Relaxed structures: La3Al on amorphous Al2O3

The learned potential PET-MAD made the oxide and the electrode by melting and quenching. DFT then relaxed the atoms toward forces of 0.1 eV/Å.

A periodic stack of oxide and electrode (Al68La28O87), relaxed in r2SCAN:
183
Lattice="10.5 0 0 0 10.5 0 0 0 27.4062" pbc="T T T"
Al 2.914 6.057 0.104
O 9.141 4.458 0.23
O 6.307 3.706 0.254
O 2.832 4.319 0.336
Al 0.444 0.645 0.424
O 6.581 6.164 0.424
Al 5.848 2.031 0.616
O 4.098 1.574 0.65
O 1.765 9.963 0.793
Al 3.593 10.316 0.807
Al 2.8 2.754 0.918
O 1.1 6.234 0.967
Al 1.145 8.062 0.981
Al 5.771 7.714 1.073
Al 7.557 4.834 1.188
O 9.787 8.361 1.232
Al 10.28 5.23 1.395
O 4.122 6.881 1.387
O 5.025 9.546 1.56
O 10.322 1.272 2
O 8.816 6.069 2.122
O 6.316 1.567 2.288
O 8.044 9.835 2.474
O 6.683 7.722 2.615
Al 8.525 8.017 2.569
Al 6.29 10.271 2.627
O 2.532 2.574 2.671
O 0.373 4.162 2.689
O 1.923 8.03 2.654
O 7.471 4.14 2.85
Al 0.767 2.446 2.95
Al 3.341 6.928 2.997
Al 9.243 0.418 3.207
O 2.843 5.298 3.428
Al 6.814 2.708 3.696
Al 8.307 5.563 3.824
Al 3.361 3.64 3.934
O 10.268 9.717 4.049
O 8.235 1.562 4.133
Al 0.977 8.429 4.075
Al 1.035 5.146 4.176
O 8.816 7.395 4.227
O 5.823 9.734 4.206
Al 6.066 7.75 4.342
O 4.21 7.631 4.431
O 0.561 1.658 4.491
O 4.918 2.892 4.47
O 6.629 5.989 4.614
O 9.744 4.98 4.795
O 1.099 6.829 4.875
O 1.938 3.829 5.113
O 1.919 9.41 5.229
Al 0.555 0.123 5.543
O 7.205 3.349 5.515
Al 3.375 8.548 5.817
Al 0.975 2.637 5.934
O 6.974 8.373 5.91
Al 6.063 9.924 5.925
Al 8.361 1.805 5.959
Al 8.533 7.56 6.008
Al 6.683 5.03 6.105
Al 5.46 2.652 6.261
O 9.507 0.466 6.42
O 6.626 1.054 6.37
O 9.82 3.004 6.509
Al 9.54 4.753 6.593
O 8.148 5.874 6.7
Al 0.979 6.991 6.69
O 4.572 9.446 6.725
O 1.612 1.215 6.752
O 5.291 4.383 6.883
O 10.004 7.99 6.883
O 2.594 7.553 7.061
O 0.458 5.453 7.374
O 4.37 1.98 7.52
Al 2.872 1.215 8.219
La 10.245 1.376 8.651
La 6.19 0.648 9.064
La 3.692 8.388 9.064
La 4.619 3.947 9.159
Al 7.898 3.297 9.372
La 9.737 8.359 9.441
La 0.73 4.903 9.776
Al 6.807 8.213 10.688
Al 7.695 5.542 10.804
La 1.769 0.502 11.169
Al 6.499 2.865 11.627
La 4.827 0.039 11.823
La 8.782 0.277 11.94
La 9.76 3.301 12.095
La 4.691 6.063 12.056
La 2.122 7.8 12.445
La 9.475 7.071 12.967
La 3.463 3.501 13.113
La 6.571 8.363 14.038
La 7.091 4.681 14.351
La 1.246 0.422 14.782
La 7.42 1.607 14.78
La 0.446 4.09 15.278
La 3.788 6.696 15.276
La 4.404 0.675 15.566
Al 9.128 9.333 15.562
Al 0.824 7.645 15.815
Al 8.918 6.533 16.108
Al 4.662 3.853 16.42
Al 6.959 9.821 16.96
Al 9.458 0.997 17.24
La 6.31 6.455 17.842
La 2.928 9.298 17.901
La 2.319 2.4 18.033
La 2.5 5.792 18.334
La 9.624 4.025 18.417
La 6.396 2.224 18.623
La 9.644 8.265 18.702
Al 10.479 0.68 19.692
O 1.475 10.081 19.789
O 3.68 8.486 20.147
O 0.356 2.367 20.248
O 6.695 7.494 20.264
O 2.23 5.239 20.631
O 9.481 9.998 20.57
Al 6.274 4.779 20.665
O 5.947 3.001 20.844
Al 0.654 6.142 20.9
Al 5.059 7.725 20.94
Al 2.287 9.139 21.037
O 4.792 5.856 21.09
O 9.546 7.263 21.245
Al 7.792 7.024 21.552
Al 3.446 4.754 21.839
O 1.646 7.616 21.771
Al 0.661 3.006 21.875
Al 9.451 8.949 21.915
O 2.398 3.148 22.204
O 7.24 5.493 22.21
O 5.287 8.965 22.22
O 7.159 0.786 22.289
O 0.178 4.758 22.311
Al 5.965 2.219 22.434
O 2.473 10.177 22.503
O 7.901 8.458 22.648
O 10.281 1.698 22.904
O 4.689 3.773 22.972
O 4.577 1.193 23.101
Al 6.838 9.765 23.189
O 7.394 2.971 23.335
O 10.396 9.447 23.258
Al 4.182 9.864 23.299
Al 8.503 1.553 23.365
O 3.176 5.733 23.387
Al 2.301 7.232 23.368
Al 3.389 2.449 23.51
Al 1.083 0.287 23.616
Al 7.374 4.662 23.767
Al 0.07 5.285 23.996
O 0.748 6.916 24.222
O 3.293 8.435 24.207
O 1.99 1.593 24.407
O 8.134 0.18 24.488
Al 4.282 4.866 24.529
O 5.648 9.748 24.522
O 8.896 5.065 24.609
Al 10.48 8.478 24.76
O 6.095 4.932 24.954
O 3.415 3.411 25.09
O 0.624 4.15 25.321
O 1.204 9.706 25.265
O 8.919 2.427 25.552
Al 1.835 2.873 25.657
Al 2.704 8.925 25.799
O 9.286 8.028 25.852
Al 9.436 3.989 25.96
Al 8.232 0.96 26.055
O 4.163 5.824 26.164
Al 5.805 9.862 26.241
O 4.039 9.787 26.572
Al 5.718 5.147 26.682
O 6.571 0.932 26.788
O 2.237 7.691 26.929
O 9.37 0.081 27.111
O 1.439 2.059 27.248
O 6.864 8.756 27.235
Al 8.731 8.852 27.22

A periodic stack of oxide and electrode (Al68La28O87), relaxed in r2SCAN:
183
Lattice="10.5 0 0 0 10.5 0 0 0 27.1969" pbc="T T T"
O 4.64 2.271 0.038
O 6.792 3.89 0.198
O 10.16 7.303 0.191
O 5.891 10.27 0.29
Al 5.096 3.959 0.43
Al 5.816 8.556 0.456
O 0.336 1.565 0.703
Al 0.546 3.335 0.894
Al 2.389 5.256 0.915
O 7.554 8.159 0.884
Al 5.718 1.224 1.133
O 4.218 8.294 1.187
O 0.513 9.451 1.291
Al 7.85 3.455 1.486
O 2.178 3.598 1.653
O 9.581 3.82 1.752
O 7.336 1.736 1.904
O 1.605 6.472 1.934
Al 0.263 7.721 1.944
Al 0.709 0.501 2.13
O 4.755 4.032 2.212
O 4.657 1.403 2.551
O 5.982 6.929 2.595
O 9.239 6.852 2.638
Al 3.366 2.787 2.729
O 7.514 4.655 2.739
Al 7.643 7.701 2.706
O 2.228 0.989 2.845
Al 4.372 7.726 2.814
Al 5.864 5.174 3.007
Al 8.04 0.672 3.171
O 9.831 0.652 3.219
Al 9.283 5.096 3.239
O 7.509 9.466 3.278
Al 3.715 0.259 3.495
O 3.558 6.389 3.622
O 0.522 4.95 3.8
Al 1.724 6.344 3.774
O 0.873 7.961 3.795
O 4.16 9.102 3.958
O 2.945 3.356 4.413
O 5.691 5.204 4.723
O 7.538 7.335 4.729
O 8.014 1.197 4.903
Al 9.915 0.83 5.035
O 8.656 4.855 5.01
O 3.835 0.989 5.077
Al 1.304 3.944 5.075
Al 7.578 9.062 5.068
O 0.005 2.551 5.175
Al 0.33 8.727 5.296
Al 4.042 5.751 5.353
O 2.173 5.7 5.492
Al 7.196 5.778 5.513
O 9.248 9.512 5.462
O 1 10.432 5.507
Al 4.579 8.959 5.819
Al 3.958 2.705 5.862
O 6.204 9.589 5.965
Al 9.415 3.673 6.087
Al 2.531 0.51 6.169
O 4.494 7.244 6.197
O 5.682 2.491 6.41
Al 7.172 1.458 6.557
O 4.14 4.421 6.627
O 0.642 7.672 6.628
O 0.424 4.447 6.711
O 2.563 2.104 6.91
O 3.299 9.617 6.887
O 8.318 2.809 7.077
Al 1.264 6.06 7.113
O 6.838 5.362 7.19
Al 5.684 3.971 7.524
La 4.267 6.707 8.559
La 1.418 8.992 8.564
La 1.67 3.081 8.831
La 8.28 9.367 8.931
La 8.306 2.158 9.468
La 7.66 5.469 9.553
La 5.168 0.46 9.771
Al 4.705 3.9 10.092
La 1.731 5.818 10.646
Al 0.039 0.372 10.847
Al 6.262 8.161 10.991
Al 3.281 8.567 11.005
La 9.537 7.611 11.341
La 2.9 1.533 11.86
Al 6.348 3.019 11.997
La 9.477 3.52 12.506
La 7.882 0.144 12.783
Al 4.802 9.475 12.859
La 4.806 5.884 13.024
La 1.472 8.605 13.782
La 7.303 7.801 14.098
La 1.473 4.199 14.252
La 4.563 1.769 14.428
La 1.016 1.38 15.238
La 7.338 3.706 15.675
La 9.729 5.849 15.839
Al 7.199 0.392 15.936
Al 9.442 9.385 15.89
La 4.461 9.574 15.954
La 2.694 7.054 16.198
Al 5.878 6.526 16.531
Al 4.325 4.308 16.566
La 9.117 1.55 18.052
La 5.179 1.521 18.178
La 1.629 3.963 18.183
La 0.166 7.463 18.18
La 7.192 8.78 18.55
Al 9.104 4.66 18.83
La 5.775 5.182 19.484
O 9.57 3.086 19.825
O 1.421 7.91 20.245
O 5.864 2.583 20.327
O 2.438 4.99 20.297
O 5.788 10.075 20.357
Al 2.704 6.722 20.519
O 4.304 7.465 20.452
O 8.563 8.53 20.846
Al 8.932 6.759 20.878
O 0.105 0.109 21.041
Al 6.531 1.059 21.023
O 1.292 2.412 20.996
Al 4.502 9.113 21.106
O 2.972 10.184 21.054
O 8.292 0.996 21.232
Al 10.018 2.038 21.2
O 7.454 5.896 21.249
Al 1.372 9.37 21.161
Al 2.23 3.825 21.566
Al 2.52 1.276 21.696
O 3.585 2.664 21.661
Al 9.054 9.951 21.693
O 5.028 5.015 22.025
Al 5.249 3.107 22.051
O 2.607 6.611 22.36
O 9.905 6.666 22.461
O 5.654 1.196 22.553
O 6.987 3.413 22.576
Al 6.834 5.202 22.718
O 4.585 8.599 22.826
O 1.106 8.85 22.853
O 9.93 2.588 22.97
Al 4.378 6.565 22.95
Al 1.063 7.099 23.06
O 1.755 0.923 23.251
O 1.892 3.895 23.314
O 9.269 10.025 23.486
Al 8.35 3.045 23.628
O 6.144 6.587 23.634
O 4.854 3.248 24.042
O 8.331 4.826 23.996
Al 0.575 10.178 24
Al 1.063 2.375 24.115
Al 9.303 6.249 24.103
Al 5.761 1.762 24.206
Al 4.841 9.529 24.322
Al 3.321 4.027 24.434
O 7.533 1.655 24.598
O 3.761 5.776 24.557
O 0.49 6.404 24.648
O 6.652 9.345 24.634
Al 8.15 10.448 24.832
O 4.57 0.67 24.942
Al 6.74 7.555 24.927
O 0.174 1.187 25.141
O 8.447 7.352 25.264
O 2.5 2.727 25.399
O 3.824 8.552 25.37
O 0.916 9.273 25.526
Al 4.004 6.743 26.064
Al 3.466 1.426 26.163
O 5.734 7.272 26.338
O 9.007 9.97 26.336
Al 0.748 6.409 26.374
Al 2.449 8.97 26.393
Al 0.326 0.19 26.645
O 2.316 7.153 26.681
Al 8.819 8.267 26.849
O 2.457 0.184 26.859
O 0.98 4.776 27.027
O 3.936 5.232 27.18

A periodic stack of oxide and electrode (Al68La28O87), relaxed in r2SCAN:
183
Lattice="10.5 0 0 0 10.5 0 0 0 27.6995" pbc="T T T"
O 4.657 2.878 0.098
Al 3.745 1.368 0.192
O 8.049 9.718 0.165
O 5.707 7.601 0.328
Al 9.405 5.389 0.465
Al 2.15 5.671 0.476
O 5.101 0.062 0.557
Al 4.482 8.902 0.618
Al 6.234 3.308 0.721
O 8.796 3.703 0.685
O 7.211 1.833 0.849
Al 6.798 0.154 0.981
O 8.297 6.545 0.996
Al 9.756 9.713 0.953
O 0.497 5.264 1.156
O 9.884 0.947 1.257
O 1.155 9.567 1.342
O 2.404 7.238 1.354
Al 6.665 6.523 1.454
Al 1.26 1.18 1.62
O 5.836 4.892 1.607
Al 8.819 2.278 1.822
O 3.124 1.55 2.017
O 2.737 4.647 1.985
O 4.08 9.017 2.37
O 0.444 2.756 2.562
Al 1.092 4.4 2.618
Al 4.342 4.888 2.603
O 9.523 8.959 2.622
O 6.816 9.896 2.634
Al 3.073 7.655 2.894
O 6.767 7.246 3.059
Al 0.727 9.309 3.079
O 7.847 2.328 3.255
Al 7.925 8.616 3.337
O 1.177 0.433 3.405
O 4.243 6.456 3.43
Al 5.206 9.883 3.457
Al 3.691 2.142 3.592
O 4.597 3.705 3.863
O 5.099 1.074 4.019
O 1.725 8.132 3.958
Al 0.751 1.926 4.196
O 0.927 4.965 4.263
Al 5.637 7.084 4.442
Al 6.821 1.777 4.514
O 2.307 2.683 4.605
O 5.16 8.752 4.794
O 8.025 8.446 5.024
O 9.928 1.677 5.146
Al 5.124 4.155 5.575
O 8.658 4.782 5.575
Al 10.263 5.228 5.611
O 5.83 5.8 5.622
O 7.387 0.552 5.656
O 6.464 3.043 5.737
Al 2.223 4.321 5.722
Al 1.526 7.563 5.678
O 10.346 7.016 5.929
O 2.472 6.143 6.062
Al 9.018 0.831 6.286
Al 9.044 8.163 6.382
O 3.729 3.834 6.574
Al 7.829 3.766 6.648
O 0.701 4.057 6.656
O 9.78 9.769 6.832
O 1.887 8.782 6.854
La 6.032 9.538 6.977
O 8.797 2.369 7.348
Al 6.409 6.432 7.402
O 7.804 7.658 7.546
O 1.057 1.323 7.574
Al 0.935 10.016 7.79
Al 0.061 2.808 7.856
O 7.063 4.801 7.868
La 3.325 7.058 8.242
La 3.131 2.321 8.746
La 7.68 1.689 9.651
Al 4.949 0.005 9.942
La 7.707 8.405 10.008
Al 2.405 9.629 10.113
La 7.269 4.856 10.236
Al 0.126 3.749 10.313
La 10.137 0.489 11.109
La 0.765 6.98 11.257
Al 5.3 2.61 11.411
La 4.591 7.66 11.618
La 2.765 4.521 12.091
Al 6.589 0.094 12.28
La 2.971 0.856 12.724
La 9.078 3.575 13.145
La 8.12 7.861 13.687
Al 0.36 6.071 14.314
Al 2.861 6.841 14.408
La 5.376 2.08 14.641
La 5.572 5.227 14.574
La 0.705 9.248 14.55
La 5.266 9.006 14.713
La 8.328 0.523 15.191
La 1.803 3.654 15.753
Al 2.882 0.383 16.446
La 9.002 4.873 16.389
La 4.997 7.24 17.301
La 1.215 7.505 17.312
Al 5.538 0.282 17.423
Al 7.209 2.36 17.43
La 7.882 8.42 17.607
La 10.312 1.231 18.197
La 3.956 3.357 18.203
O 9.323 6.598 18.521
La 7.711 4.858 19.341
Al 1.004 3.864 19.425
La 3.393 9.79 19.535
Al 10.033 6.906 20.112
O 0.778 8.173 20.1
O 0.029 2.491 20.238
La 6.321 1.47 20.488
O 0.39 5.349 20.455
Al 4.935 5.578 20.539
O 4.958 3.735 20.555
O 8.68 0.491 21.088
O 8.693 7.718 21.123
O 5.04 10.251 21.111
Al 3.389 2.796 21.182
O 8.135 3.442 21.408
Al 2.115 5.349 21.356
Al 9.366 2.119 21.476
O 6.58 5.744 21.497
O 3.746 6.183 21.772
Al 1.273 8.359 21.765
Al 8.917 9.403 21.831
O 2.918 8.874 21.961
Al 3.761 0.292 22.265
O 2.464 3.831 22.418
O 1.315 6.695 22.432
Al 7.206 7.306 22.372
O 4.559 1.989 22.547
Al 7.391 4.558 22.627
O 0.037 9.29 22.662
Al 3.87 7.622 22.878
O 5.6 7.875 22.987
O 7.646 9.064 23.002
O 9.592 1.887 23.263
O 7.97 6.068 23.489
O 6.827 3.492 23.827
O 4.329 10.125 23.789
Al 6.047 9.515 23.853
Al 5.57 2.322 23.969
Al 0.89 6.087 24.016
Al 2.767 3.654 24.149
O 10.219 4.769 24.082
O 6.698 0.841 24.221
Al 10.316 3.061 24.421
Al 8.435 1.119 24.489
Al 0.15 9.218 24.454
O 2.353 5.305 24.594
O 3.244 7.794 24.589
O 10.329 7.407 24.664
O 1.484 2.552 24.869
O 4.335 3.302 24.924
Al 8.912 6.274 24.969
O 1.534 10.044 25.148
O 9.162 10.054 25.108
Al 3.691 9.508 25.384
O 9.048 2.436 25.606
O 5.578 8.974 25.572
O 5.052 6.046 25.75
Al 3.181 6.38 25.762
Al 1.946 1.111 25.886
O 7.82 7.483 25.86
O 3.661 0.76 26.105
Al 6.05 7.41 26.199
Al 4.809 4.247 26.405
O 9.137 5.192 26.387
Al 8.691 8.908 26.431
Al 8.3 3.642 26.625
O 6.603 3.98 26.793
O 1.672 6.78 26.756
O 3.334 5.013 27.062
O 3.214 8.877 27.114
O 10.266 8.69 27.244
O 1.83 1.459 27.624
Al 1.575 8.31 27.695
